Relaxed structures from a DFT study of Hf on In's site next to interstitial O in InGaZnO4 (P2/m); Ga and Zn ordered in rows

They can include metastable forms, forms that only their symmetry keeps from distorting, and reference structures, such as a clean host or a free molecule. Many lattices were held, and may come from another functional. Learned potentials proposed many of the starting structures, and made any amorphous part.

A supercell with the defect (12 Ga, 1 Hf, 11 In, 49 O and 12 Zn atoms, charge +1), relaxed in HSE06:
85
Lattice="1.6403 4.7527 -8.5799 1.5974 -6.6892 -8.6074 -9.9304 5.6838 -0.0275" pbc="T T T"
O -0.128 -0.049 -17.135
O -4.99 2.834 -16.837
O -1.719 0.85 -14.987
O -6.628 3.801 -14.892
Ga -5.006 2.813 -14.738
Zn -0.031 -0.047 -14.512
O -3.39 -0.065 -12.752
O -5.014 2.79 -12.798
O -6.68 5.705 -12.801
O -1.647 2.814 -12.663
O 1.572 -2.781 -12.546
O 0.041 -0.102 -12.535
In -5.045 0.912 -11.667
In -1.715 0.9 -11.689
In -3.363 3.731 -11.676
In -6.615 3.768 -11.71
In 1.65 0.957 -11.587
Hf 0.039 -1.887 -11.261
O -0.11 -3.86 -10.703
O -1.755 -1.041 -10.682
O -3.376 1.832 -10.663
O -5.023 4.698 -10.659
O -6.693 1.86 -10.554
O -6.673 7.575 -10.594
O -5.084 -0.949 -10.472
O 1.727 -0.929 -10.525
O -0.053 1.828 -10.514
O -1.707 4.646 -10.493
O 0.038 -1.884 -8.886
Zn -3.336 1.866 -8.684
Zn -4.992 4.733 -8.691
Zn -0.058 -3.848 -8.616
Zn -1.715 -0.976 -8.611
Ga -6.668 1.865 -8.609
Ga -0.042 1.87 -8.573
Ga -8.295 4.71 -8.557
Ga -1.63 4.744 -8.568
Zn -6.633 7.577 -8.615
Ga -5.035 -0.973 -8.519
Ga -3.362 7.57 -8.537
O -3.423 -1.974 -8.379
O -5.057 0.91 -8.373
O -6.694 3.742 -8.375
O -0.035 3.728 -8.442
O -8.275 0.947 -8.274
O 1.565 0.902 -8.33
O -1.635 0.953 -8.256
O -3.266 3.818 -8.3
O -4.948 6.64 -8.196
O -1.587 4.808 -6.59
O -8.431 4.633 -6.525
O -0.003 -3.724 -6.374
O -5.035 -0.995 -6.427
O -1.564 -0.964 -6.392
O -6.685 1.856 -6.425
O -0.072 1.9 -6.353
O -3.241 1.956 -6.314
Ga -3.222 3.845 -6.305
O -4.877 4.744 -6.29
O -6.566 7.609 -6.298
Ga -8.285 0.942 -6.158
Zn -3.331 -1.943 -6.061
Ga -1.66 0.956 -6.082
Zn -8.296 6.622 -6.071
Ga -4.948 6.623 -6.092
Zn -4.963 0.971 -6.015
Zn -6.613 3.782 -6.028
Ga -0.029 -1.912 -5.92
Zn -0.006 3.83 -5.937
O -2.667 4.169 -4.435
O -0.037 -1.905 -4.08
O -1.703 0.888 -4.149
O -6.716 3.828 -4.051
O -8.276 6.628 -4.082
O -4.986 0.888 -4.04
O -3.837 3.488 -4
In -6.66 1.878 -3.083
In -0.022 1.892 -3.103
In -1.69 -0.988 -2.977
In -8.313 4.754 -2.976
In -3.389 1.769 -2.878
In -5.117 4.763 -2.921
O -0.051 0.022 -2.017
O -5.11 2.808 -1.867
Zn 0.004 0.006 -0.027

A supercell with the defect (12 Ga, 1 Hf, 11 In, 49 O and 12 Zn atoms, charge +1), relaxed in PBEsol:
85
Lattice="1.6403 4.7527 -8.5799 1.5974 -6.6892 -8.6074 -9.9304 5.6838 -0.0275" pbc="T T T"
Ga -1.761 0.882 -17.135
O -4.995 2.831 -16.834
O -1.708 0.85 -14.999
O -6.639 3.794 -14.902
Ga -5.009 2.81 -14.746
Zn -0.03 -0.044 -14.503
O -3.386 -0.065 -12.757
O -5.012 2.785 -12.806
O -6.684 5.705 -12.808
O -1.644 2.811 -12.681
O 1.563 -2.773 -12.558
O 0.045 -0.113 -12.54
In -5.045 0.912 -11.664
In -1.712 0.899 -11.689
In -3.362 3.729 -11.684
In -6.615 3.766 -11.715
In 1.649 0.957 -11.583
Hf 0.036 -1.889 -11.248
O -0.105 -3.863 -10.691
O -1.76 -1.042 -10.669
O -5.021 4.698 -10.651
O -3.373 1.833 -10.649
O -6.67 7.574 -10.58
O -5.089 -0.946 -10.465
O 1.732 -0.932 -10.516
O -0.056 1.825 -10.505
O -6.698 1.862 -10.549
O -1.713 4.632 -10.492
O 0.032 -1.886 -8.891
Zn -3.333 1.872 -8.675
Zn -4.987 4.734 -8.688
Zn -0.058 -3.846 -8.608
Zn -1.714 -0.974 -8.607
Ga -6.664 1.868 -8.599
Ga -0.039 1.872 -8.558
Ga -8.291 4.711 -8.553
Ga -1.625 4.747 -8.568
Zn -6.63 7.576 -8.608
Ga -5.03 -0.969 -8.513
O -1.716 6.644 -8.55
O -3.412 -1.968 -8.366
O -5.044 0.919 -8.362
O -0.025 3.736 -8.433
O -6.68 3.751 -8.357
O -8.281 0.944 -8.268
O -3.268 3.82 -8.296
O -8.354 6.591 -8.344
O -1.642 0.949 -8.246
O -4.952 6.634 -8.192
O -1.581 4.82 -6.586
O -8.428 4.632 -6.525
O -0.019 -3.73 -6.392
O -5.029 -0.99 -6.428
O -1.573 -0.971 -6.405
O -6.679 1.858 -6.433
O -0.066 1.907 -6.364
O -3.251 1.954 -6.325
Ga -3.222 3.847 -6.298
O -4.886 4.737 -6.292
O -6.575 7.601 -6.31
Ga -8.29 0.939 -6.165
Zn -3.33 -1.944 -6.072
Ga -1.664 0.954 -6.089
Zn -8.297 6.618 -6.078
Ga -4.949 6.62 -6.097
Zn -4.961 0.973 -6.023
Zn -6.615 3.783 -6.038
Ga -0.034 -1.915 -5.926
Zn -0.008 3.831 -5.939
O -2.653 4.177 -4.428
O -1.706 0.892 -4.154
O -0.036 -1.906 -4.081
O -4.984 0.891 -4.055
O -6.719 3.829 -4.068
O -8.273 6.626 -4.097
O -3.849 3.476 -4.018
In -6.661 1.878 -3.09
In -0.022 1.894 -3.11
In -1.689 -0.988 -2.978
In -8.314 4.754 -2.975
In -3.391 1.769 -2.861
In -5.119 4.763 -2.921
O -0.053 0.027 -2.004
O -5.116 2.812 -1.863
Zn 0.005 0.008 -0.021

A supercell with the defect (12 Ga, 1 Hf, 11 In, 49 O and 12 Zn atoms, charge +1), relaxed in RPBE:
85
Lattice="1.6403 4.7527 -8.5799 1.5974 -6.6892 -8.6074 -9.9304 5.6838 -0.0275" pbc="T T T"
Ga -1.762 0.883 -17.134
O -4.995 2.832 -16.843
O -1.705 0.85 -14.992
O -6.641 3.793 -14.897
Ga -5.009 2.811 -14.747
Zn -0.028 -0.045 -14.496
O -3.385 -0.069 -12.758
O -5.011 2.782 -12.809
O -6.689 5.708 -12.811
O -1.639 2.808 -12.685
O 1.558 -2.767 -12.557
O 0.05 -0.118 -12.533
In -5.046 0.91 -11.664
In -1.711 0.895 -11.691
In -3.36 3.725 -11.687
In -6.611 3.768 -11.721
In 1.651 0.96 -11.577
Hf 0.042 -1.888 -11.232
O -0.106 -3.866 -10.683
O -1.765 -1.049 -10.664
O -5.018 4.701 -10.653
O -3.372 1.827 -10.648
O -6.703 1.863 -10.553
O -6.664 7.574 -10.577
O -5.088 -0.943 -10.464
O 1.749 -0.928 -10.507
O -0.058 1.821 -10.503
O -1.716 4.624 -10.492
O 0.035 -1.884 -8.881
Zn -3.33 1.872 -8.675
Zn -4.985 4.736 -8.691
Zn 1.601 -6.679 -8.624
Zn -0.06 -3.846 -8.598
Zn -1.716 -0.977 -8.604
Ga -6.663 1.87 -8.606
Ga -0.038 1.871 -8.556
Ga -1.626 4.745 -8.571
O -1.719 6.644 -8.56
Zn -6.63 7.577 -8.607
Ga -5.03 -0.966 -8.515
Ga -8.284 4.713 -8.549
O -3.414 -1.968 -8.37
O -5.044 0.922 -8.366
O -0.023 3.734 -8.43
O -6.674 3.75 -8.356
O -8.279 0.947 -8.273
O -1.639 0.946 -8.252
O -3.27 3.819 -8.308
O -8.351 6.594 -8.345
O -4.953 6.637 -8.196
O -1.583 4.823 -6.589
O -8.426 4.631 -6.521
O -0.023 -3.731 -6.393
O -5.03 -0.987 -6.42
O -1.573 -0.971 -6.403
O -6.679 1.859 -6.423
O -0.065 1.904 -6.351
O -3.248 1.952 -6.335
Ga -3.225 3.846 -6.294
O -4.886 4.741 -6.298
O -6.575 7.602 -6.302
Ga -8.29 0.941 -6.166
Zn -3.329 -1.941 -6.074
Ga -1.665 0.951 -6.086
Zn -8.292 6.613 -6.077
Ga -4.948 6.623 -6.095
Zn -4.957 0.978 -6.026
Zn -6.613 3.789 -6.041
Ga -0.034 -1.916 -5.928
Zn -0.012 3.83 -5.94
O -2.647 4.18 -4.417
O -1.716 0.892 -4.152
O -0.034 -1.903 -4.081
O -4.98 0.889 -4.058
O -3.87 3.457 -4.063
O -6.725 3.834 -4.072
O -8.273 6.623 -4.099
In -6.66 1.878 -3.101
In -0.025 1.896 -3.119
In -1.69 -0.989 -2.976
In -8.317 4.757 -2.966
In -3.393 1.773 -2.855
In -5.116 4.759 -2.928
O -0.058 0.035 -2
O -5.117 2.816 -1.865

A supercell with the defect (12 Ga, 1 Hf, 11 In, 49 O and 12 Zn atoms, charge +1), relaxed in r2SCAN:
85
Lattice="1.6403 4.7527 -8.5799 1.5974 -6.6892 -8.6074 -9.9304 5.6838 -0.0275" pbc="T T T"
Ga -1.761 0.882 -17.134
O -4.995 2.834 -16.835
O -1.709 0.848 -14.996
O -6.638 3.797 -14.899
Ga -5.011 2.813 -14.746
Zn -0.029 -0.048 -14.504
O -3.388 -0.065 -12.76
O -5.013 2.789 -12.806
O -6.683 5.709 -12.808
O -1.643 2.811 -12.678
O 1.566 -2.773 -12.555
O 0.047 -0.109 -12.536
In -5.045 0.912 -11.666
In -1.713 0.899 -11.689
In -3.361 3.73 -11.68
In -6.613 3.769 -11.713
In 1.651 0.958 -11.579
Hf 0.04 -1.888 -11.25
O -0.109 -3.861 -10.695
O -1.758 -1.045 -10.674
O -3.374 1.831 -10.652
O -5.02 4.699 -10.65
O -6.669 7.576 -10.58
O -5.085 -0.947 -10.465
O 1.735 -0.931 -10.514
O -0.055 1.824 -10.502
O -6.696 1.862 -10.547
O -1.71 4.638 -10.492
O 0.035 -1.885 -8.883
Zn -3.334 1.87 -8.676
Zn -4.987 4.733 -8.685
Zn -0.06 -3.847 -8.61
Zn -1.715 -0.978 -8.608
Ga -6.664 1.868 -8.598
Ga -0.039 1.871 -8.556
Ga -8.289 4.711 -8.552
Ga -1.626 4.746 -8.568
Zn -6.632 7.577 -8.607
Ga -5.031 -0.969 -8.513
O -1.719 6.643 -8.544
O -3.415 -1.97 -8.369
O -5.047 0.917 -8.364
O -6.682 3.749 -8.36
O -0.027 3.734 -8.435
O -8.28 0.947 -8.27
O 1.575 0.906 -8.319
O -3.266 3.819 -8.298
O -1.64 0.947 -8.25
O -4.952 6.637 -8.191
O -1.583 4.816 -6.589
O -8.43 4.631 -6.526
O -0.016 -3.731 -6.386
O -5.031 -0.992 -6.428
O -1.57 -0.971 -6.401
O -6.682 1.857 -6.431
O -0.068 1.903 -6.363
O -3.247 1.953 -6.326
Ga -3.221 3.845 -6.298
O -4.882 4.74 -6.296
O -6.574 7.605 -6.306
Ga -8.292 0.941 -6.166
Zn -3.33 -1.944 -6.072
Ga -1.665 0.95 -6.093
Zn -8.294 6.618 -6.077
Ga -4.95 6.622 -6.1
Zn -4.959 0.973 -6.024
Zn -6.612 3.784 -6.039
Ga -0.033 -1.916 -5.926
Zn -0.008 3.829 -5.942
O -2.654 4.174 -4.433
O -1.706 0.89 -4.157
O -0.036 -1.906 -4.08
O -4.985 0.889 -4.053
O -6.72 3.831 -4.066
O -8.274 6.628 -4.094
O -3.859 3.472 -4.026
In -6.66 1.879 -3.089
In -0.023 1.894 -3.11
In -1.689 -0.988 -2.976
In -8.314 4.756 -2.973
In -3.39 1.771 -2.871
In -5.117 4.763 -2.925
O -0.053 0.028 -2.005
O -5.115 2.812 -1.862
Zn 0.002 0.008 -0.02
